Relaxed crystal structures

Na3NiCoMnO6 (Cm), relaxed in r2SCAN+U:
{"group": "Cm", "cell": {"a": 15.39, "b": 2.929, "c": 5.515, "beta": 108.2}, "sites": [["Na", "2a", 0, 0, 0], ["Na", "2a", 0.3262, 0, 0.9935], ["Na", "2a", 0.664, 0, 0.0108], ["Ni", "2a", 0.827, 0, 0.5], ["Co", "2a", 0.1634, 0, 0.5028], ["Mn", "2a", 0.497, 0, 0.4999], ["O", "2a", 0.0718, 0, 0.6902], ["O", "2a", 0.2447, 0, 0.3028], ["O", "2a", 0.4189, 0, 0.698], ["O", "2a", 0.5859, 0, 0.3127], ["O", "2a", 0.7334, 0, 0.6998], ["O", "2a", 0.928, 0, 0.2994]]}

CoMnO2 (Pmn21), relaxed in r2SCAN+U:
{"group": "Pmn2_1", "cell": {"a": 3.28, "b": 5.757, "c": 5.589}, "sites": [["Mn", "2a", 0, 0.4215, 0.314], ["Co", "2a", 0, 0.0721, 0.6835], ["O", "2a", 0, 0.0612, 0.321], ["O", "2a", 0, 0.419, 0.686]]}

NaMnO2 (I-42d), relaxed in r2SCAN+U:
{"group": "I-42d", "cell": {"a": 5.502, "c": 6.362}, "sites": [["Mn", "4a", 0, 0, 0], ["Na", "4b", 0, 0, 0.5], ["O", "8d", 0.1854, 0.25, 0.125]]}
